Relaxed point defects in Ag2SnSe2S (Cmc21)

Each is one defect in a periodic cell, named by the atoms that it adds and removes. Nearby atoms may have rearranged, and its site needn't be the most stable one. Unless it was free, the lattice is the bulk crystal's, which may come from another functional.

Ag in place of one S atom (Ag17S7Se16Sn8, charge +1), relaxed in r2SCAN:
48
Lattice="0 -7.352 6.8564 0 -7.352 -6.8564 12.6643 0 0" pbc="T T T"
Sn 12.65 -4.998 -3.493
Ag 2.013 -8.472 -3.398
Sn 6.333 -8.548 -3.352
Ag 10.64 -8.453 -3.368
Ag 4.371 -4.889 -3.377
Ag 8.359 -4.884 -3.389
Se 8.424 -9.728 -2.651
Se 4.241 -9.714 -2.637
Se 2.109 -6.033 -2.564
S 12.661 -9.766 -2.538
S 6.359 -6.224 -2.463
Se 10.579 -6.034 -2.475
Ag 2.416 -13.785 -0.3
Ag 10.267 -13.828 -0.275
Ag 4.392 -2.396 -0.052
Ag 8.252 -2.415 -0.078
Sn 12.658 -9.94 0.004
Ag 4.343 -9.754 -0.007
Ag 8.297 -9.766 -0.015
Ag 1.939 -6.093 0.034
Sn 12.658 -2.476 0.003
Sn 6.332 -13.444 0.092
Sn 6.331 -6.124 0.064
Ag 10.677 -6.119 0.142
Ag 12.652 -12.601 0.608
Se 10.599 -8.654 0.728
Se 2.04 -8.626 0.687
Se 4.237 -4.925 0.739
Se 4.234 -12.267 0.825
Se 8.44 -12.278 0.813
Se 8.401 -4.912 0.798
Se 2.074 -1.327 0.836
Se 10.568 -1.366 0.866
S 6.328 -8.438 0.973
S 0.004 -4.759 1.005
S 6.333 -1.069 0.973
Ag 1.865 -8.565 3.303
Ag 10.844 -8.573 3.339
Ag 4.476 -4.831 3.342
Ag 8.192 -4.863 3.415
Sn 6.332 -8.58 3.51
Sn 0.008 -4.754 3.52
Se 2.118 -6.008 4.053
Se 10.568 -6.004 4.088
Se 4.193 -9.688 4.182
Se 8.479 -9.683 4.164
S 0.027 -9.991 4.39
S 6.314 -6.248 4.429

Ag in place of one S atom (Ag17S7Se16Sn8, charge -1), relaxed in r2SCAN:
48
Lattice="0 -7.352 6.8564 0 -7.352 -6.8564 12.6643 0 0" pbc="T T T"
Sn 12.648 -5.091 -3.566
Ag 2.018 -8.334 -3.394
Ag 4.304 -4.901 -3.428
Ag 8.382 -4.912 -3.406
Sn 6.323 -8.529 -3.328
Ag 10.627 -8.361 -3.337
S 0.009 -9.724 -2.671
Se 4.224 -9.695 -2.644
Se 8.414 -9.708 -2.641
S 6.335 -6.197 -2.46
S 12.649 -2.688 -2.451
Se 2.109 -5.963 -2.421
Se 10.551 -5.984 -2.38
Ag 10.247 -13.851 -0.332
Ag 2.412 -13.806 -0.338
Sn 0.012 -10.129 -0.109
Ag 4.409 -2.426 -0.065
Ag 8.267 -2.391 -0.088
Ag 4.338 -9.68 -0.009
Ag 8.366 -9.721 0.003
Sn 12.66 -2.461 -0.009
Sn 6.33 -13.429 0.1
Sn 6.336 -6.082 0.076
Ag 1.86 -6.228 0.157
Ag 10.777 -6.177 0.208
Ag 12.644 -12.704 0.582
Se 4.211 -4.95 0.738
Se 8.439 -12.269 0.794
Se 4.231 -12.247 0.781
Se 2 -8.739 0.768
Se 10.688 -8.724 0.755
Se 8.433 -4.906 0.758
Se 2.085 -1.324 0.837
Se 10.578 -1.343 0.889
S 6.348 -8.408 0.975
S 0.016 -4.72 1.019
S 6.327 -1.057 0.987
Ag 4.482 -4.816 3.342
Ag 1.788 -8.6 3.378
Ag 10.876 -8.568 3.36
Ag 8.184 -4.834 3.37
Sn 6.333 -8.559 3.51
Sn 0.012 -4.716 3.523
Se 2.121 -6.01 4.01
Se 10.561 -5.99 4.034
Se 4.203 -9.681 4.17
Se 8.471 -9.679 4.151
S 6.324 -6.229 4.436

Ag in place of one Se atom (Ag17S8Se15Sn8, charge +1), relaxed in r2SCAN:
48
Lattice="0 -7.352 6.8564 0 -7.352 -6.8564 12.6643 0 0" pbc="T T T"
Ag 2.495 -6.301 -4.374
Ag 1.98 -9.035 -3.621
Ag 4.897 -4.668 -3.603
Ag 8.193 -4.846 -3.485
Ag 10.676 -8.407 -3.448
Sn 6.371 -8.599 -3.335
Sn 0.271 -5.124 -3.308
Se 10.594 -5.908 -2.751
Se 8.467 -9.756 -2.662
S 12.572 -9.892 -2.493
Se 4.253 -9.697 -2.54
S 6.362 -6.282 -2.415
S 0.096 -2.681 -2.435
Ag 1.518 -13.399 -0.214
Ag 10.72 -6.121 -0.178
Ag 10.67 -13.519 -0.116
Ag 4.47 -2.384 -0.12
Ag 8.279 -9.795 -0.039
Sn 12.568 -9.784 0.05
Ag 8.268 -2.487 -0.042
Sn 12.639 -2.416 0.036
Sn 6.32 -13.511 0.09
Ag 4.504 -9.81 0.071
Sn 6.319 -6.098 0.111
Se 2.105 -8.745 0.669
Ag 1.937 -6.206 0.67
Se 4.203 -4.891 0.718
Se 2.13 -1.203 0.695
Se 4.141 -12.385 0.766
Se 8.396 -12.308 0.764
Se 10.524 -8.556 0.79
Se 8.435 -4.971 0.777
Se 10.544 -1.288 0.777
S 12.445 -12.052 0.967
S 6.367 -8.414 1.021
S 12.595 -4.734 0.961
S 6.351 -1.112 0.999
Ag 1.796 -8.53 3.289
Ag 10.856 -8.699 3.406
Ag 8.216 -4.908 3.398
Ag 4.395 -4.806 3.352
Sn 6.33 -8.548 3.545
Sn 12.549 -4.879 3.491
Se 4.168 -9.686 4.142
Se 10.501 -6.142 4.131
Se 2.054 -6.014 4.103
Se 8.443 -9.7 4.202
S 6.262 -6.22 4.425

Ag in place of one Sn atom (Ag17S8Se16Sn7, charge -3), relaxed in r2SCAN:
48
Lattice="0 -7.352 6.8564 0 -7.352 -6.8564 12.6643 0 0" pbc="T T T"
Ag 8.353 -4.969 -3.45
Ag 12.646 -4.878 -3.481
Ag 1.893 -8.441 -3.422
Ag 10.755 -8.42 -3.413
Ag 4.319 -4.962 -3.392
Sn 6.324 -8.603 -3.338
Se 4.217 -9.746 -2.652
Se 8.443 -9.743 -2.683
Se 2.135 -6.037 -2.645
Se 10.511 -6.03 -2.599
S 12.66 -9.89 -2.52
S 6.349 -6.284 -2.453
Ag 1.851 -13.509 -0.105
Ag 10.78 -13.519 -0.102
Ag 1.862 -6.169 -0.112
Ag 10.825 -6.171 -0.07
Ag 4.37 -2.462 -0.064
Ag 8.291 -2.462 -0.065
Ag 4.318 -9.854 -0.01
Sn 12.647 -9.912 0.03
Ag 8.31 -9.804 -0.041
Sn 0.005 -2.376 -0.037
Sn 6.321 -13.447 0.088
Sn 6.324 -6.139 0.061
Se 8.441 -5.002 0.739
Se 4.194 -12.374 0.814
Se 8.447 -12.337 0.758
Se 2.051 -8.661 0.782
Se 10.587 -8.667 0.808
Se 4.216 -4.993 0.759
Se 2.114 -1.282 0.806
Se 10.555 -1.297 0.817
S 12.645 -12.147 0.863
S 6.311 -8.471 0.95
S 0.016 -4.714 0.95
S 6.334 -1.097 0.978
Ag 8.204 -4.874 3.349
Ag 1.869 -8.569 3.422
Ag 10.808 -8.572 3.449
Ag 4.456 -4.879 3.367
Sn 0.001 -4.847 3.445
Sn 6.341 -8.602 3.498
Se 2.123 -6.017 4.128
Se 10.539 -6.01 4.124
Se 8.448 -9.764 4.153
Se 4.228 -9.749 4.157
S 0.015 -9.896 4.442
S 6.335 -6.268 4.413

Ag in place of one Sn atom (Ag17S8Se16Sn7, charge -2, atomic moments summing to 0.7 μB), relaxed in r2SCAN:
48
Lattice="0 -7.352 6.8564 0 -7.352 -6.8564 12.6643 0 0" pbc="T T T"
Ag 12.635 -4.767 -3.549
Sn 6.332 -8.583 -3.356
Ag 1.949 -8.486 -3.416
Ag 10.721 -8.48 -3.408
Ag 4.227 -5.014 -3.395
Ag 8.421 -5.02 -3.415
Se 4.236 -9.743 -2.657
Se 8.426 -9.743 -2.656
Se 1.989 -6.064 -2.625
Se 10.644 -6.067 -2.591
S 0.001 -9.891 -2.514
S 6.325 -6.242 -2.482
Ag 1.9 -13.524 -0.108
Ag 10.776 -13.522 -0.09
Ag 1.862 -6.149 -0.072
Ag 4.369 -2.455 -0.07
Ag 8.301 -2.462 -0.072
Sn 12.661 -9.883 0.025
Ag 4.337 -9.844 -0.018
Ag 8.307 -9.821 -0.013
Ag 10.802 -6.158 -0.04
Sn -0.001 -2.376 -0.019
Sn 6.335 -13.466 0.092
Sn 6.326 -6.135 0.056
Se 4.213 -4.99 0.735
Se 8.439 -4.993 0.734
Se 4.214 -12.364 0.801
Se 8.457 -12.35 0.782
S 0.013 -12.139 0.813
Se 2.072 -8.654 0.776
Se 10.587 -8.668 0.802
Se 2.116 -1.288 0.804
Se 10.548 -1.291 0.817
S 6.32 -8.465 0.958
S 12.662 -4.711 0.965
S 6.337 -1.112 0.969
Ag 4.458 -4.88 3.347
Ag 8.192 -4.875 3.347
Ag 1.877 -8.551 3.415
Ag 10.779 -8.543 3.438
Sn 6.329 -8.625 3.499
Sn 12.661 -4.852 3.462
Se 8.445 -9.772 4.149
Se 2.127 -6.005 4.123
Se 10.528 -5.992 4.141
Se 4.21 -9.765 4.155
S 12.662 -9.845 4.445
S 6.329 -6.288 4.413

Sn in place of one S atom (Ag16S7Se16Sn9, charge -2), relaxed in r2SCAN:
48
Lattice="0 -7.352 6.8564 0 -7.352 -6.8564 12.6643 0 0" pbc="T T T"
S 6.334 -8.145 -5.841
Ag 4.336 -4.975 -3.529
Ag 8.387 -4.972 -3.496
Sn 6.331 -8.531 -3.411
Ag 1.967 -8.422 -3.437
Ag 10.69 -8.407 -3.427
Sn 0.021 -4.917 -3.422
Se 8.422 -9.698 -2.672
Se 4.246 -9.696 -2.648
S 0.003 -9.813 -2.53
S 6.344 -6.204 -2.493
Se 2.097 -6.017 -2.462
Se 10.613 -6.01 -2.435
S -0.001 -2.571 -2.396
Ag 2.16 -13.984 -0.37
Ag 10.468 -13.987 -0.325
Ag 4.732 -2.388 -0.097
Ag 7.945 -2.388 -0.106
Ag 4.267 -9.825 0.004
Ag 8.354 -9.837 -0.026
Sn 6.329 -6.167 0.037
Sn 12.638 -9.912 0.072
Ag 1.961 -6.055 0.138
Sn 0.003 -2.469 0.079
Sn 6.318 -12.907 0.232
Ag 10.721 -6.054 0.169
Sn 12.659 -12.67 0.635
Se 4.3 -4.892 0.748
Se 8.364 -4.896 0.74
Se 3.724 -12.276 0.803
Se 8.907 -12.263 0.812
Se 2.017 -8.57 0.764
Se 10.597 -8.575 0.775
Se 2.213 -1.562 0.825
Se 10.453 -1.579 0.842
S 6.328 -8.513 0.887
S 0.011 -4.746 1.032
Ag 1.923 -8.625 3.395
Ag 10.749 -8.6 3.399
Ag 4.635 -4.824 3.366
Ag 8.035 -4.825 3.354
Sn 6.33 -8.528 3.458
Sn 0.008 -4.796 3.533
Se 2.173 -6 3.96
Se 10.508 -5.981 4.002
Se 4.257 -9.761 4.182
Se 8.409 -9.752 4.168
S 6.343 -6.305 4.49

Sn in place of one S atom (Ag16S7Se16Sn9, charge -1, atomic moments summing to 0.6 μB), relaxed in r2SCAN:
48
Lattice="0 -7.352 6.8564 0 -7.352 -6.8564 12.6643 0 0" pbc="T T T"
S 6.339 -8.373 -5.851
Sn 0.012 -4.869 -3.462
Ag 4.317 -4.931 -3.477
Ag 8.372 -4.922 -3.462
Ag 1.935 -8.379 -3.442
Ag 10.715 -8.373 -3.418
Sn 6.334 -8.535 -3.329
Se 8.446 -9.677 -2.652
Se 4.219 -9.665 -2.642
S 0.002 -9.787 -2.537
S 6.341 -6.199 -2.477
Se 2.091 -5.976 -2.487
Se 10.593 -5.964 -2.474
Ag 2.283 -13.874 -0.285
Ag 10.35 -13.879 -0.259
Ag 4.605 -2.483 -0.135
Ag 8.078 -2.494 -0.134
Ag 4.305 -9.749 -0.007
Ag 8.354 -9.743 -0.012
Sn 6.326 -13.388 0.115
Sn 12.65 -9.976 0.054
Ag 1.914 -6.123 0.106
Sn 6.327 -6.144 0.056
Ag 10.759 -6.114 0.115
Sn 0.003 -2.438 0.084
Sn 12.655 -12.718 0.614
Se 4.164 -12.306 0.75
Se 8.48 -12.291 0.756
Se 2.033 -8.632 0.768
Se 10.616 -8.622 0.788
Se 8.4 -4.957 0.767
Se 4.257 -4.947 0.762
Se 2.212 -1.509 0.833
S 6.329 -8.473 0.948
Se 10.458 -1.516 0.852
S 0.006 -4.734 1.019
Ag 1.859 -8.541 3.387
Ag 10.822 -8.524 3.401
Ag 4.544 -4.782 3.363
Ag 8.111 -4.794 3.37
Sn 6.334 -8.569 3.486
Sn 0.003 -4.762 3.521
Se 2.157 -5.972 4.014
Se 10.512 -5.957 4.043
Se 4.216 -9.718 4.148
Se 8.458 -9.708 4.144
S 6.326 -6.259 4.44
S 0.006 -9.899 4.472

Sn in place of one Ag atom (Ag15S8Se16Sn9, charge +3), loosely relaxed in r2SCAN:
48
Lattice="0 -7.352 6.8564 0 -7.352 -6.8564 12.6643 0 0" pbc="T T T"
Ag 1.989 -8.505 -3.509
Ag 10.715 -8.511 -3.465
Ag 8.186 -4.852 -3.466
Ag 4.426 -4.84 -3.367
Sn 6.336 -8.587 -3.322
Sn 12.661 -4.955 -3.276
Se 4.196 -9.741 -2.688
Se 8.454 -9.741 -2.697
Se 2.145 -6.051 -2.672
Se 10.511 -6.021 -2.654
S 0.035 -9.85 -2.515
S 6.321 -6.261 -2.448
Ag 8.233 -9.807 -0.101
Ag 4.386 -9.737 -0.092
Ag 1.94 -6.184 -0.055
Ag 4.572 -2.591 -0.106
Ag 8.179 -2.516 -0.056
Sn 6.402 -13.577 0.01
Sn 2.092 -13.492 -0.043
Ag 10.679 -13.508 -0.016
Sn 0.025 -9.727 0.006
Ag 10.756 -6.183 -0.029
Sn 12.534 -2.471 0.016
Sn 6.335 -6.151 0.076
Se 8.461 -5.009 0.743
Se 2.134 -1.284 0.672
Se 4.225 -12.323 0.801
Se 8.396 -12.289 0.777
Se 2.124 -8.653 0.818
Se 10.548 -8.715 0.755
Se 4.202 -5.008 0.8
Se 10.489 -1.303 0.785
S 0.082 -12.2 0.899
S 6.327 -8.486 0.952
S 0.06 -4.76 0.99
S 6.311 -1.122 0.993
Ag 8.229 -4.872 3.344
Ag 1.9 -8.568 3.422
Ag 10.719 -8.53 3.356
Ag 4.523 -4.864 3.378
Sn 6.363 -8.605 3.472
Sn 12.527 -4.808 3.5
Se 4.215 -9.691 4.176
Se 8.469 -9.724 4.197
Se 10.51 -6.052 4.224
Se 2.088 -6.003 4.228
S 12.643 -9.928 4.376
S 6.348 -6.273 4.381

Sn in place of one Ag atom (Ag15S8Se16Sn9, charge +1), loosely relaxed in r2SCAN:
48
Lattice="0 -7.352 6.8564 0 -7.352 -6.8564 12.6643 0 0" pbc="T T T"
Ag 1.929 -8.446 -3.578
Ag 4.389 -4.903 -3.492
Ag 8.222 -4.892 -3.498
Ag 10.773 -8.577 -3.416
Sn 6.348 -8.58 -3.336
Sn 12.567 -4.843 -3.338
Se 4.2 -9.698 -2.706
Se 8.457 -9.731 -2.668
Se 10.5 -6.06 -2.653
Se 2.045 -5.996 -2.712
S 6.317 -6.252 -2.47
S 0.062 -9.893 -2.44
Ag 4.773 -2.572 -0.192
Ag 10.717 -13.607 -0.066
Ag 4.361 -9.783 -0.105
Ag 10.701 -5.996 -0.064
Ag 8.259 -2.462 -0.097
Sn 6.41 -13.506 0.022
Ag 8.29 -9.811 -0.047
Ag 1.948 -6.179 -0.048
Sn 1.894 -13.687 0.137
Sn 12.584 -9.644 0.089
Sn 6.333 -6.157 0.057
Sn 12.652 -2.555 0.095
Se 4.262 -12.354 0.715
Se 8.476 -12.315 0.745
Se 10.482 -8.483 0.749
Se 4.232 -4.989 0.734
Se 2.279 -1.696 0.726
Se 2.097 -8.662 0.81
Se 8.396 -4.942 0.775
Se 10.591 -1.346 0.821
S 6.315 -8.492 0.93
S 0.01 -4.85 1.026
S 6.401 -1.079 0.986
S 12.276 -11.901 1.056
Ag 4.533 -4.826 3.331
Ag 1.888 -8.561 3.434
Ag 10.734 -8.54 3.352
Ag 8.241 -4.876 3.389
Sn 6.35 -8.599 3.451
Sn 12.66 -4.874 3.559
Se 4.226 -9.732 4.134
Se 8.46 -9.739 4.153
Se 2.17 -6.032 4.204
Se 10.556 -6.038 4.204
S 12.624 -9.89 4.442
S 6.341 -6.278 4.373

Sn in place of one Ag atom (Ag15S8Se16Sn9, charge +2, atomic moments summing to 0.7 μB), loosely relaxed in r2SCAN:
48
Lattice="0 -7.352 6.8564 0 -7.352 -6.8564 12.6643 0 0" pbc="T T T"
Ag 1.951 -8.492 -3.534
Ag 10.737 -8.537 -3.456
Ag 8.198 -4.869 -3.471
Ag 4.408 -4.865 -3.417
Sn 6.338 -8.581 -3.329
Sn 12.616 -4.9 -3.315
Se 4.195 -9.716 -2.691
Se 8.452 -9.738 -2.69
Se 2.094 -6.029 -2.698
Se 10.505 -6.039 -2.658
S 0.03 -9.875 -2.481
S 6.319 -6.256 -2.451
Ag 8.239 -9.823 -0.089
Ag 4.386 -9.741 -0.093
Ag 1.928 -6.183 -0.058
Ag 10.726 -6.129 -0.051
Ag 4.629 -2.597 -0.129
Ag 8.198 -2.488 -0.069
Sn 2.043 -13.566 0.015
Sn 6.433 -13.532 0.026
Ag 10.719 -13.542 -0.025
Sn 12.627 -9.697 0.044
Sn 12.58 -2.516 0.049
Sn 6.341 -6.151 0.072
Se 2.191 -1.506 0.704
Se 4.301 -12.301 0.773
Se 8.465 -12.301 0.773
Se 2.104 -8.66 0.802
Se 10.5 -8.623 0.761
Se 4.212 -5.014 0.779
Se 8.441 -4.975 0.753
Se 10.529 -1.322 0.789
S 12.55 -12.051 0.979
S 6.33 -8.48 0.953
S 0.014 -4.813 0.99
S 6.336 -1.097 0.989
Ag 1.888 -8.562 3.419
Ag 10.72 -8.531 3.365
Ag 8.244 -4.879 3.358
Ag 4.542 -4.84 3.365
Sn 6.353 -8.597 3.474
Sn 12.589 -4.842 3.514
Se 4.213 -9.702 4.165
Se 8.459 -9.731 4.185
Se 2.132 -6.012 4.165
Se 10.535 -6.047 4.224
S 12.632 -9.91 4.4
S 6.356 -6.269 4.387
